Relaxed structures: P63/mmc Sc2O2S(0001) on P-3m1 La2O3(0001)

4 cells of Sc2O2S(0001) on 3 of La2O3(0001), with [2-1-10] along [1-100]; the film is strained by −3.7% and −3.7% in the plane and +3.0% along its normal. The learned potential PET-MAD placed the film on the substrate, for up to three pairs of terminations. DFT then relaxed up to 6 Å on each side of the interface, with the rest of the substrate held and the rest of the film rigid, and the same atoms of each slab alone.

The interface (18 La, 51 O, 12 S and 24 Sc atoms), relaxed in r2SCAN+rVV10:
105
Lattice="0 6.7967 0 -5.8861 -3.3984 0 0 0 50.4" pbc="T T F"
O -3.925 2.262 7.091
O -0.001 2.262 7.091
O -1.963 5.66 7.091
La -1.965 1.127 7.719
La -3.927 4.525 7.719
La -0.003 4.525 7.719
O -5.883 -3.392 9.254
O -3.922 0.007 9.254
O -1.959 3.405 9.254
La -1.965 -1.135 10.748
La -3.927 2.263 10.748
La -0.003 2.263 10.748
O -3.922 -2.265 11.421
O -5.884 1.134 11.421
O -1.96 1.134 11.421
O -1.962 -1.133 13.187
O -3.924 2.266 13.187
O 0 2.266 13.187
La -3.924 -2.266 13.845
La -1.962 1.133 13.845
La 0 4.531 13.845
O -3.924 0 15.336
O 0 0 15.336
O -1.962 3.398 15.336
La -1.962 -1.133 16.826
La -3.924 2.266 16.826
La 0 2.266 16.826
O -3.924 -2.266 17.485
O -1.962 1.133 17.485
O 0 4.531 17.485
O -1.939 5.664 19.249
O -5.846 -1.059 19.307
O -3.98 2.197 19.309
La -1.907 1.144 19.933
La -3.888 4.489 19.919
La -0.076 4.561 19.983
O -2.212 3.246 21.317
O -5.814 -3.079 21.442
O -3.422 -0.185 21.74
O -5.878 1.142 22.597
La -3.789 2.225 22.816
La -5.667 -1.167 22.894
La -1.89 5.695 23.205
O -3.866 4.306 23.799
O -1.72 1.513 23.856
O -5.308 -1.197 25.506
O -5.077 2.048 25.461
O -2.377 -0.09 25.607
O -2.045 3.781 25.587
Sc -1.387 1.883 25.894
Sc -4.11 3.885 25.861
Sc -4.226 0.322 26.37
Sc -1.145 5.35 26.477
S -3.22 -1.43 28.048
S -0.219 0.366 27.965
S -3.161 2.034 27.951
S -0.228 3.684 28.113
Sc -1.218 2.002 29.83
Sc -4.16 3.71 29.826
Sc -4.16 0.309 29.861
Sc -1.211 5.405 29.865
O -5.142 -1.397 30.416
O -2.195 0.308 30.398
O -5.134 2.018 30.406
O -2.201 3.704 30.406
O -4.158 0.309 32.078
O -1.215 2.008 32.078
O -4.158 3.707 32.078
O -1.215 5.406 32.078
Sc -5.138 -1.39 32.645
Sc -2.195 0.309 32.645
Sc -5.138 2.008 32.645
Sc -2.195 3.707 32.645
S -3.176 -1.39 34.465
S -0.233 0.309 34.465
S -3.176 2.008 34.465
S -0.233 3.707 34.465
Sc -5.14 -1.392 36.285
Sc -2.196 0.308 36.285
Sc -5.14 2.007 36.285
Sc -2.196 3.706 36.285
O -4.158 0.308 36.852
O -1.215 2.007 36.852
O -4.158 3.707 36.852
O -1.215 5.406 36.852
O -5.141 -1.392 38.523
O -2.198 0.308 38.523
O -5.141 2.007 38.523
O -2.198 3.706 38.523
Sc -4.16 0.307 39.082
Sc -1.217 2.006 39.082
Sc -4.16 3.705 39.082
Sc -1.217 5.404 39.082
S -3.179 -1.395 40.898
S -0.236 0.304 40.898
S -3.179 2.004 40.898
S -0.236 3.703 40.898
Sc -4.161 0.307 42.705
Sc -1.218 2.006 42.705
Sc -4.161 3.705 42.705
Sc -1.218 5.404 42.705
O -5.142 -1.392 43.336
O -2.199 0.307 43.336
O -5.142 2.007 43.336
O -2.199 3.706 43.336

The strained slab of P63/mmc Sc2O2S(0001) alone (24 O, 12 S and 24 Sc atoms), relaxed in r2SCAN+rVV10:
60
Lattice="0 6.7967 0 -5.8861 -3.3984 0 0 0 32" pbc="T T F"
O -5.132 -1.385 7.131
O -2.189 0.314 7.131
O -5.132 2.013 7.131
O -2.189 3.712 7.131
Sc -4.151 0.315 7.753
Sc -1.208 2.014 7.753
Sc -4.151 3.713 7.753
Sc -1.208 5.412 7.753
S -3.17 -1.385 9.562
S -0.227 0.314 9.562
S -3.17 2.013 9.562
S -0.227 3.712 9.562
Sc -4.151 0.314 11.38
Sc -1.208 2.013 11.38
Sc -4.151 3.712 11.38
Sc -1.208 5.411 11.38
O -5.132 -1.385 11.942
O -2.189 0.314 11.942
O -5.132 2.013 11.942
O -2.189 3.712 11.942
O -4.151 0.314 13.611
O -1.208 2.013 13.611
O -4.151 3.713 13.611
O -1.208 5.412 13.611
Sc -5.131 -1.385 14.178
Sc -2.188 0.314 14.178
Sc -5.131 2.014 14.178
Sc -2.188 3.713 14.178
S -3.169 -1.385 15.998
S -0.226 0.314 15.998
S -3.169 2.013 15.998
S -0.226 3.713 15.998
Sc -5.133 -1.386 17.818
Sc -2.189 0.313 17.818
Sc -5.133 2.012 17.818
Sc -2.189 3.711 17.818
O -4.151 0.314 18.385
O -1.208 2.013 18.385
O -4.151 3.712 18.385
O -1.208 5.411 18.385
O -5.134 -1.386 20.056
O -2.191 0.313 20.056
O -5.134 2.012 20.056
O -2.191 3.711 20.056
Sc -4.153 0.312 20.614
Sc -1.21 2.011 20.614
Sc -4.153 3.71 20.614
Sc -1.21 5.41 20.614
S -3.172 -1.389 22.431
S -0.229 0.31 22.431
S -3.172 2.009 22.431
S -0.229 3.708 22.431
Sc -4.154 0.312 24.238
Sc -1.211 2.012 24.238
Sc -4.154 3.711 24.238
Sc -1.211 5.41 24.238
O -5.135 -1.386 24.868
O -2.192 0.313 24.868
O -5.135 2.012 24.868
O -2.192 3.711 24.868
